Relaxed crystal structures

W2OsAl2 (I4/mmm), relaxed in r2SCAN:
{"group": "I4/mmm", "cell": {"a": 2.964, "c": 16.846}, "sites": [["Os", "2a", 0, 0, 0], ["W", "4e", 0, 0, 0.396], ["Al", "4e", 0, 0, 0.2013]]}
